Relaxed structures from a DFT study of these cases:
- HfCl4 adsorbed on bare Ta(110)
- the reaction HfCl4 → HfCl2* + Cl* + Cl* (in which further bonds part too) on bare Ta(110)

They can include metastable forms and reference structures, such as a clean host or a free molecule. Learned potentials proposed many of the starting structures, and made any amorphous part.

A slab (Cl4HfTa64), relaxed in r2SCAN+rVV10 with the first 32 atoms held:
69
Lattice="11.4097 0 0 -3.8032 10.7572 0 0 0 25" pbc="T T F"
Ta 0.951 1.345 6
Ta 3.803 1.345 6
Ta 6.656 1.345 6
Ta 9.508 1.345 6
Ta 0 4.034 6
Ta 2.852 4.034 6
Ta 5.705 4.034 6
Ta 8.557 4.034 6
Ta -0.951 6.723 6
Ta 1.902 6.723 6
Ta 4.754 6.723 6
Ta 7.606 6.723 6
Ta -1.902 9.412 6
Ta 0.951 9.412 6
Ta 3.803 9.412 6
Ta 6.656 9.412 6
Ta 0 0 8.329
Ta 2.852 0 8.329
Ta 5.705 0 8.329
Ta 8.557 0 8.329
Ta -0.951 2.689 8.329
Ta 1.902 2.689 8.329
Ta 4.754 2.689 8.329
Ta 7.606 2.689 8.329
Ta -1.902 5.379 8.329
Ta 0.951 5.379 8.329
Ta 3.803 5.379 8.329
Ta 6.656 5.379 8.329
Ta -2.852 8.068 8.329
Ta 0 8.068 8.329
Ta 2.852 8.068 8.329
Ta 5.705 8.068 8.329
Ta 0.951 1.338 10.645
Ta 3.802 1.341 10.65
Ta 0.016 4.043 10.618
Ta 2.852 4.028 10.609
Ta 5.698 4.027 10.621
Ta -0.943 6.72 10.642
Ta 1.901 6.72 10.638
Ta -1.877 9.413 10.629
Ta 0.953 9.409 10.64
Ta 6.653 1.345 10.653
Ta 9.489 1.352 10.678
Ta 8.565 4.035 10.656
Ta 4.764 6.732 10.657
Ta 7.619 6.714 10.67
Ta 3.781 9.419 10.669
Ta 6.652 9.409 10.664
Ta 0.084 0.021 12.902
Ta 5.628 0.038 12.881
Ta 1.938 2.683 12.863
Ta 4.745 2.722 12.891
Ta 7.549 2.734 12.885
Ta -0.917 2.759 12.899
Ta -1.828 5.328 12.884
Ta 6.63 5.33 12.913
Ta 0.965 5.361 12.887
Ta 3.792 5.351 12.859
Ta 0.055 8.031 12.892
Ta 5.695 8.019 12.913
Ta -2.774 8.113 12.919
Ta 2.825 8.062 12.914
Ta -0.949 10.712 12.924
Ta 8.473 0.018 12.975
Cl 9.932 1.137 14.86
Cl 7.265 6.959 14.871
Cl 4.397 9.037 15.006
Hf 6.922 9.467 15.25
Cl -3.194 9.743 17.182

A slab (Cl4HfTa64), relaxed in r2SCAN+rVV10 with the first 32 atoms held:
69
Lattice="11.4097 0 0 -3.8032 10.7572 0 0 0 25" pbc="T T F"
Ta 0.951 1.345 6
Ta 3.803 1.345 6
Ta 6.656 1.345 6
Ta 9.508 1.345 6
Ta 0 4.034 6
Ta 2.852 4.034 6
Ta 5.705 4.034 6
Ta 8.557 4.034 6
Ta -0.951 6.723 6
Ta 1.902 6.723 6
Ta 4.754 6.723 6
Ta 7.606 6.723 6
Ta -1.902 9.412 6
Ta 0.951 9.412 6
Ta 3.803 9.412 6
Ta 6.656 9.412 6
Ta 0 0 8.329
Ta 2.852 0 8.329
Ta 5.705 0 8.329
Ta 8.557 0 8.329
Ta -0.951 2.689 8.329
Ta 1.902 2.689 8.329
Ta 4.754 2.689 8.329
Ta 7.606 2.689 8.329
Ta -1.902 5.379 8.329
Ta 0.951 5.379 8.329
Ta 3.803 5.379 8.329
Ta 6.656 5.379 8.329
Ta -2.852 8.068 8.329
Ta 0 8.068 8.329
Ta 2.852 8.068 8.329
Ta 5.705 8.068 8.329
Ta 2.804 3.966 10.57
Ta 5.716 4.026 10.631
Ta 1.89 6.732 10.631
Ta 4.802 6.792 10.569
Ta 3.822 1.343 10.68
Ta 6.655 1.342 10.658
Ta 9.501 1.35 10.653
Ta 0.955 1.352 10.664
Ta 8.559 4.035 10.658
Ta -0.008 4.051 10.68
Ta -0.953 6.722 10.658
Ta 7.614 6.706 10.681
Ta -1.895 9.408 10.653
Ta 0.951 9.415 10.659
Ta 3.784 9.414 10.68
Ta 6.651 9.406 10.664
Ta 3.803 5.38 12.552
Ta 0 0 12.916
Ta 2.829 0.029 12.862
Ta 5.705 0 12.875
Ta -0.916 2.678 12.862
Ta 1.911 2.704 12.94
Ta 7.615 2.684 12.888
Ta -1.903 5.379 12.875
Ta -0.008 8.073 12.888
Ta 5.695 8.054 12.939
Ta 8.522 8.08 12.863
Ta 4.777 10.728 12.863
Ta 4.798 2.749 13.096
Ta 6.613 5.317 13.097
Ta 0.992 5.439 13.095
Ta 2.81 8.008 13.098
Hf 3.801 5.378 15.166
Cl 4.151 2.91 15.561
Cl 1.358 4.883 15.561
Cl 6.244 5.871 15.563
Cl 3.45 7.844 15.565

A slab (Cl4HfTa64), relaxed in r2SCAN+rVV10 with the first 32 atoms held:
69
Lattice="11.4097 0 0 -3.8032 10.7572 0 0 0 25" pbc="T T F"
Ta 0.951 1.345 6
Ta 3.803 1.345 6
Ta 6.656 1.345 6
Ta 9.508 1.345 6
Ta 0 4.034 6
Ta 2.852 4.034 6
Ta 5.705 4.034 6
Ta 8.557 4.034 6
Ta -0.951 6.723 6
Ta 1.902 6.723 6
Ta 4.754 6.723 6
Ta 7.606 6.723 6
Ta -1.902 9.412 6
Ta 0.951 9.412 6
Ta 3.803 9.412 6
Ta 6.656 9.412 6
Ta 0 0 8.329
Ta 2.852 0 8.329
Ta 5.705 0 8.329
Ta 8.557 0 8.329
Ta -0.951 2.689 8.329
Ta 1.902 2.689 8.329
Ta 4.754 2.689 8.329
Ta 7.606 2.689 8.329
Ta -1.902 5.379 8.329
Ta 0.951 5.379 8.329
Ta 3.803 5.379 8.329
Ta 6.656 5.379 8.329
Ta -2.852 8.068 8.329
Ta 0 8.068 8.329
Ta 2.852 8.068 8.329
Ta 5.705 8.068 8.329
Ta 0.954 1.343 10.638
Ta 3.816 1.344 10.644
Ta 9.513 1.341 10.623
Ta 6.663 1.353 10.632
Ta 0.008 4.021 10.64
Ta 2.859 4.025 10.646
Ta 8.552 4.025 10.633
Ta 1.912 6.716 10.647
Ta 4.766 6.72 10.647
Ta 7.611 6.711 10.644
Ta 3.818 9.409 10.64
Ta 6.659 9.41 10.639
Ta 5.71 4.03 10.655
Ta -0.96 6.73 10.683
Ta -1.9 9.412 10.654
Ta 0.94 9.418 10.683
Ta 11.383 0.019 12.887
Ta 2.797 0.051 12.874
Ta 5.71 0.051 12.916
Ta 4.819 2.617 12.894
Ta -0.921 2.654 12.87
Ta 1.908 2.703 12.902
Ta 7.634 2.669 12.881
Ta 1.008 5.304 12.881
Ta 6.746 5.341 12.892
Ta 9.463 5.356 12.918
Ta 2.941 8.04 12.882
Ta 5.693 8.057 12.904
Ta 8.49 8.104 12.874
Ta 4.796 10.741 12.871
Ta 3.83 5.359 12.993
Ta -0.065 8.112 12.986
Cl -0.434 6.327 14.84
Cl 1.488 9.065 14.836
Hf 2.252 6.476 15.309
Cl 4.199 5.093 15.615
Cl 1.698 6.887 17.576

A slab (Cl4HfTa64), relaxed in r2SCAN+rVV10 with the first 32 atoms held:
69
Lattice="11.4097 0 0 -3.8032 10.7572 0 0 0 25" pbc="T T F"
Ta 0.951 1.345 6
Ta 3.803 1.345 6
Ta 6.656 1.345 6
Ta 9.508 1.345 6
Ta 0 4.034 6
Ta 2.852 4.034 6
Ta 5.705 4.034 6
Ta 8.557 4.034 6
Ta -0.951 6.723 6
Ta 1.902 6.723 6
Ta 4.754 6.723 6
Ta 7.606 6.723 6
Ta -1.902 9.412 6
Ta 0.951 9.412 6
Ta 3.803 9.412 6
Ta 6.656 9.412 6
Ta 0 0 8.329
Ta 2.852 0 8.329
Ta 5.705 0 8.329
Ta 8.557 0 8.329
Ta -0.951 2.689 8.329
Ta 1.902 2.689 8.329
Ta 4.754 2.689 8.329
Ta 7.606 2.689 8.329
Ta -1.902 5.379 8.329
Ta 0.951 5.379 8.329
Ta 3.803 5.379 8.329
Ta 6.656 5.379 8.329
Ta -2.852 8.068 8.329
Ta 0 8.068 8.329
Ta 2.852 8.068 8.329
Ta 5.705 8.068 8.329
Ta 5.658 3.965 10.57
Ta 8.577 4.014 10.624
Ta 4.737 6.742 10.624
Ta 7.651 6.791 10.571
Ta 0.94 1.335 10.652
Ta 6.679 1.342 10.678
Ta 9.51 1.334 10.663
Ta 3.814 1.355 10.674
Ta 0.007 4.031 10.653
Ta 2.842 4.045 10.683
Ta -0.942 6.713 10.682
Ta 1.895 6.726 10.654
Ta -1.911 9.403 10.674
Ta 0.962 9.422 10.652
Ta 3.801 9.424 10.662
Ta 6.632 9.415 10.68
Ta 6.659 5.368 12.524
Ta 2.853 0.001 12.908
Ta 5.684 0.067 12.879
Ta -0.925 2.679 12.884
Ta 1.896 2.66 12.861
Ta 0.952 5.379 12.883
Ta 0.003 8.095 12.862
Ta 2.827 8.08 12.882
Ta -3.781 10.693 12.881
Ta 4.754 10.756 12.887
Ta 4.775 2.733 12.996
Ta 9.497 5.305 12.98
Ta 3.815 5.454 12.98
Ta 8.536 8.022 12.993
Ta 7.663 2.739 13.135
Ta 5.649 8.013 13.13
Hf 6.665 5.376 15.103
Cl 4.333 4.256 15.256
Cl 8.99 6.502 15.256
Cl 7.495 3.084 15.663
Cl 5.829 7.665 15.658

A slab (Cl4HfTa64), relaxed in r2SCAN+rVV10 with the first 32 atoms held:
69
Lattice="11.4097 0 0 -3.8032 10.7572 0 0 0 25" pbc="T T F"
Ta 0.951 1.345 6
Ta 3.803 1.345 6
Ta 6.656 1.345 6
Ta 9.508 1.345 6
Ta 0 4.034 6
Ta 2.852 4.034 6
Ta 5.705 4.034 6
Ta 8.557 4.034 6
Ta -0.951 6.723 6
Ta 1.902 6.723 6
Ta 4.754 6.723 6
Ta 7.606 6.723 6
Ta -1.902 9.412 6
Ta 0.951 9.412 6
Ta 3.803 9.412 6
Ta 6.656 9.412 6
Ta 0 0 8.329
Ta 2.852 0 8.329
Ta 5.705 0 8.329
Ta 8.557 0 8.329
Ta -0.951 2.689 8.329
Ta 1.902 2.689 8.329
Ta 4.754 2.689 8.329
Ta 7.606 2.689 8.329
Ta -1.902 5.379 8.329
Ta 0.951 5.379 8.329
Ta 3.803 5.379 8.329
Ta 6.656 5.379 8.329
Ta -2.852 8.068 8.329
Ta 0 8.068 8.329
Ta 2.852 8.068 8.329
Ta 5.705 8.068 8.329
Ta 3.773 1.308 10.608
Ta 9.511 1.347 10.643
Ta 2.833 4.048 10.647
Ta 5.729 4.075 10.608
Ta -0.949 6.722 10.65
Ta 7.609 6.722 10.644
Ta -1.9 9.411 10.644
Ta 3.801 9.409 10.643
Ta 6.651 9.416 10.624
Ta 6.659 1.343 10.681
Ta 0.949 1.357 10.676
Ta -0.008 4.048 10.659
Ta 8.573 4.035 10.659
Ta 1.886 6.726 10.659
Ta 4.742 6.721 10.676
Ta 0.955 9.398 10.659
Ta 4.672 2.747 12.682
Ta 7.647 2.684 12.935
Ta 10.41 2.704 12.875
Ta 0.981 5.357 12.915
Ta 9.49 5.392 12.897
Ta -2.833 8.055 12.888
Ta -0.019 8.08 12.897
Ta 2.822 8.109 12.875
Ta 5.715 8.092 12.871
Ta 1.921 10.721 12.935
Ta 4.777 10.741 12.864
Ta 7.587 10.74 12.871
Ta 1.885 2.702 12.999
Ta 3.786 5.39 12.999
Ta 6.679 5.42 12.974
Ta -0.983 10.722 12.974
Cl 5.734 1.998 14.904
Cl 2.284 1.296 15.213
Cl 5.244 5.484 15.213
Hf 3.53 3.555 15.277
Cl 2.241 4.465 17.002

A slab (Cl4HfTa64), relaxed in r2SCAN+rVV10 with the first 32 atoms held:
69
Lattice="11.4097 0 0 -3.8032 10.7572 0 0 0 25" pbc="T T F"
Ta 0.951 1.345 6
Ta 3.803 1.345 6
Ta 6.656 1.345 6
Ta 9.508 1.345 6
Ta 0 4.034 6
Ta 2.852 4.034 6
Ta 5.705 4.034 6
Ta 8.557 4.034 6
Ta -0.951 6.723 6
Ta 1.902 6.723 6
Ta 4.754 6.723 6
Ta 7.606 6.723 6
Ta -1.902 9.412 6
Ta 0.951 9.412 6
Ta 3.803 9.412 6
Ta 6.656 9.412 6
Ta 0 0 8.329
Ta 2.852 0 8.329
Ta 5.705 0 8.329
Ta 8.557 0 8.329
Ta -0.951 2.689 8.329
Ta 1.902 2.689 8.329
Ta 4.754 2.689 8.329
Ta 7.606 2.689 8.329
Ta -1.902 5.379 8.329
Ta 0.951 5.379 8.329
Ta 3.803 5.379 8.329
Ta 6.656 5.379 8.329
Ta -2.852 8.068 8.329
Ta 0 8.068 8.329
Ta 2.852 8.068 8.329
Ta 5.705 8.068 8.329
Ta 0.997 1.414 10.571
Ta 9.49 1.363 10.627
Ta 6.609 9.343 10.571
Ta -1.883 9.394 10.627
Ta 3.814 1.336 10.681
Ta 6.65 1.347 10.653
Ta -0.022 4.038 10.676
Ta 2.842 4.024 10.674
Ta 5.717 4.043 10.652
Ta 8.557 4.045 10.662
Ta -0.95 6.712 10.662
Ta 1.89 6.714 10.652
Ta 4.764 6.733 10.673
Ta 7.629 6.719 10.677
Ta 0.957 9.41 10.654
Ta 3.793 9.422 10.681
Ta -3.801 10.754 12.522
Ta 5.705 0.001 12.885
Ta 4.76 2.719 12.861
Ta 7.586 2.699 12.88
Ta 0.976 5.311 12.88
Ta -1.901 5.378 12.889
Ta 3.804 5.38 12.908
Ta 6.631 5.443 12.88
Ta 2.847 8.039 12.861
Ta 0.022 8.056 12.881
Ta 8.565 0.069 12.978
Ta 1.881 2.64 12.995
Ta 5.726 8.115 12.995
Ta -0.957 10.688 12.978
Ta 10.408 2.641 13.13
Ta -2.799 8.115 13.131
Hf 0.003 -0.001 15.103
Cl 2.324 1.128 15.257
Cl 5.288 9.63 15.258
Cl 10.557 2.281 15.657
Cl -2.949 8.474 15.66

A slab (Cl4HfTa64), relaxed in r2SCAN+rVV10 with the first 32 atoms held:
69
Lattice="11.4097 0 0 -3.8032 10.7572 0 0 0 25" pbc="T T F"
Ta 0.951 1.345 6
Ta 3.803 1.345 6
Ta 6.656 1.345 6
Ta 9.508 1.345 6
Ta 0 4.034 6
Ta 2.852 4.034 6
Ta 5.705 4.034 6
Ta 8.557 4.034 6
Ta -0.951 6.723 6
Ta 1.902 6.723 6
Ta 4.754 6.723 6
Ta 7.606 6.723 6
Ta -1.902 9.412 6
Ta 0.951 9.412 6
Ta 3.803 9.412 6
Ta 6.656 9.412 6
Ta 0 0 8.329
Ta 2.852 0 8.329
Ta 5.705 0 8.329
Ta 8.557 0 8.329
Ta -0.951 2.689 8.329
Ta 1.902 2.689 8.329
Ta 4.754 2.689 8.329
Ta 7.606 2.689 8.329
Ta -1.902 5.379 8.329
Ta 0.951 5.379 8.329
Ta 3.803 5.379 8.329
Ta 6.656 5.379 8.329
Ta -2.852 8.068 8.329
Ta 0 8.068 8.329
Ta 2.852 8.068 8.329
Ta 5.705 8.068 8.329
Ta 0.953 1.344 10.639
Ta 3.807 1.35 10.628
Ta 6.655 1.337 10.637
Ta 9.505 1.348 10.632
Ta 2.847 4.014 10.61
Ta 1.872 6.728 10.643
Ta 4.76 6.745 10.625
Ta -1.903 9.408 10.633
Ta 0.952 9.429 10.634
Ta 0 4.037 10.657
Ta 5.714 4.032 10.652
Ta 8.557 4.019 10.669
Ta -0.951 6.719 10.681
Ta 7.625 6.717 10.663
Ta 3.789 9.419 10.675
Ta 6.664 9.41 10.652
Ta -0.905 2.643 12.846
Ta 3.743 5.329 12.775
Ta 2.824 0.019 12.867
Ta 8.553 0.041 12.906
Ta 5.64 0.064 12.878
Ta 7.594 2.612 12.946
Ta 1.933 2.696 12.898
Ta 4.759 2.703 12.908
Ta 2.776 8.055 12.924
Ta 5.767 8.061 12.902
Ta 8.538 8.091 12.884
Ta 0.016 8.158 12.94
Ta -3.776 10.742 12.891
Ta 9.53 5.308 12.993
Ta 0.943 5.387 12.967
Ta 6.584 5.435 12.984
Cl 8.021 4.305 14.81
Cl -0.629 6.572 14.807
Cl 4.287 8.87 14.94
Hf 4.598 6.352 15.146
Cl 4.992 5.032 17.037
